Relaxed structures: I41md NbAs(001) on P4/mmm TaRu(101)

6 cells of NbAs(001) on 5 of TaRu(101), with [2-10] along [12-1]; the film is strained by −1.5% and −1.9% in the plane and +1.9% along its normal. The learned potential PET-MAD placed the film on the substrate, for up to three pairs of terminations. DFT then relaxed up to 6 Å on each side of the interface, with the rest of the substrate held and the rest of the film rigid, and the same atoms of each slab alone.

The interface (24 As, 24 Nb, 30 Ru and 30 Ta atoms), relaxed in r2SCAN+rVV10:
108
Lattice="-6.0837 4.5458 0 -3.0418 -9.0917 0 0 0 38.4" pbc="T T F"
Ta -6.083 -6.053 7.475
Ta -3.041 -6.053 7.475
Ta -6.083 -1.507 7.475
Ta -3.041 -1.507 7.475
Ta -6.083 3.039 7.475
Ru -7.602 -3.776 7.686
Ru -4.56 -3.776 7.686
Ru -1.518 -3.776 7.686
Ru -4.56 0.77 7.686
Ru -1.518 0.77 7.686
Ta -3.042 -8.327 9.726
Ru -4.565 -6.051 9.739
Ta -6.084 -3.781 9.726
Ta -3.042 -3.781 9.726
Ru -7.606 -1.505 9.739
Ru -4.565 -1.505 9.739
Ru -1.523 -1.505 9.739
Ta -6.084 0.764 9.726
Ta -3.042 0.764 9.726
Ru -4.564 3.041 9.739
Ta -6.084 -6.106 12.005
Ta -3.042 -6.106 12.005
Ru -7.605 -3.833 12.005
Ru -4.563 -3.833 12.005
Ru -1.521 -3.833 12.005
Ta -6.084 -1.561 12.005
Ta -3.042 -1.56 12.005
Ru -4.563 0.712 12.005
Ru -1.521 0.712 12.005
Ta -6.084 2.985 12.005
Ru -1.52 -1.691 14.132
Ru -4.561 2.886 14.11
Ta -3.099 -8.613 14.255
Ru -4.555 -6.421 14.303
Ta -2.79 -4.171 14.3
Ta -5.965 -4.122 14.274
Ta -6.08 0.359 14.295
Ta -3.298 0.395 14.284
Ru -7.564 -2.032 14.444
Ru -4.517 -2.033 14.432
Ta -6.205 -6.648 16.409
Ru -7.605 -4.322 16.443
Ru -1.535 0.238 16.441
Ta -6.072 2.347 16.351
Ta -2.916 -2.151 16.543
Ta -3.089 -6.562 16.57
Ru -4.55 -4.343 16.598
Ta -6.018 -2.059 16.661
Ru -4.539 0.051 16.719
Ru -7.576 0.058 16.754
Ta -3.054 -8.977 18.649
Ru -4.622 -6.652 18.609
Ru -4.535 2.419 18.601
Ru -7.681 -2.189 18.71
Ru -1.433 -2.128 18.658
Ta -6.202 -4.407 18.779
Ta -2.902 0.106 18.792
Ru -4.545 -2.18 18.867
Ta -3.057 -4.51 19.027
Ta -6.013 0.246 19.026
Nb -3.722 -7.434 21.045
Nb -5.335 3.1 21.046
Nb -2.295 -2.831 21.112
Nb -6.784 -1.5 21.109
Nb -5.173 -4.444 21.219
Nb -3.895 0.105 21.234
As -6.053 -6.714 22.079
As -2.921 -5.192 22.089
As -7.574 -3.755 22.084
As -1.49 -0.579 22.077
As -6.155 0.863 22.08
As -4.54 -2.173 22.165
Nb -6.808 -5.199 24.082
Nb -3.761 -3.702 24.093
Nb -8.319 -2.182 24.081
Nb -0.753 -2.158 24.078
Nb -5.312 -0.635 24.086
Nb -2.258 0.86 24.08
As -3.014 -8.989 25.086
As -4.521 -5.97 25.088
As -1.494 -4.442 25.099
As -6.048 -2.929 25.096
As -3.026 -1.407 25.095
As -4.552 1.632 25.086
Nb -6.056 -6.716 27.073
Nb -3.015 -5.201 27.073
Nb -7.577 -3.686 27.073
Nb -4.535 -2.17 27.073
Nb -1.494 -0.655 27.073
Nb -6.056 0.86 27.073
As -3.776 -7.476 28.077
As -5.297 -4.445 28.077
As -2.255 -2.93 28.077
As -6.817 -1.415 28.077
As -3.776 0.101 28.077
As -5.297 3.131 28.077
Nb -3.017 -8.992 30.079
Nb -4.537 -5.961 30.079
Nb -1.496 -4.446 30.079
Nb -6.059 -2.931 30.079
Nb -3.017 -1.415 30.079
Nb -4.537 1.615 30.079
As -2.258 -6.72 31.047
As -6.821 -5.205 31.047
As -3.779 -3.689 31.047
As -0.738 -2.174 31.047
As -5.3 -0.659 31.047
As -2.258 0.857 31.047

The strained slab of I41md NbAs(001) alone (24 As and 24 Nb atoms), relaxed in r2SCAN+rVV10:
48
Lattice="-6.0837 4.5458 0 -3.0418 -9.0917 0 0 0 23.04" pbc="T T F"
Nb -3.803 -7.485 6.587
Nb -5.324 -4.454 6.587
Nb -2.282 -2.939 6.587
Nb -6.845 -1.424 6.587
Nb -3.803 0.091 6.587
Nb -5.324 3.122 6.587
As -6.085 -6.727 7.453
As -3.043 -5.212 7.453
As -7.605 -3.697 7.453
As -4.564 -2.182 7.453
As -1.522 -0.666 7.453
As -6.084 0.849 7.453
Nb -2.281 -6.727 9.444
Nb -6.844 -5.212 9.444
Nb -3.802 -3.696 9.444
Nb -0.76 -2.181 9.444
Nb -5.323 -0.666 9.444
Nb -2.281 0.849 9.444
As -3.042 -9 10.441
As -4.563 -5.969 10.441
As -1.521 -4.454 10.441
As -6.084 -2.939 10.441
As -3.042 -1.423 10.441
As -4.563 1.607 10.441
Nb -6.083 -6.727 12.402
Nb -3.042 -5.212 12.402
Nb -7.604 -3.696 12.402
Nb -4.562 -2.181 12.402
Nb -1.521 -0.666 12.402
Nb -6.083 0.85 12.402
As -3.803 -7.486 13.407
As -5.324 -4.456 13.407
As -2.282 -2.941 13.407
As -6.845 -1.425 13.407
As -3.803 0.09 13.407
As -5.324 3.121 13.407
Nb -3.044 -9.002 15.409
Nb -4.565 -5.972 15.409
Nb -1.523 -4.456 15.409
Nb -6.086 -2.941 15.409
Nb -3.044 -1.426 15.409
Nb -4.565 1.605 15.409
As -2.286 -6.73 16.377
As -6.848 -5.215 16.377
As -3.807 -3.7 16.377
As -0.765 -2.184 16.377
As -5.327 -0.669 16.377
As -2.285 0.846 16.377
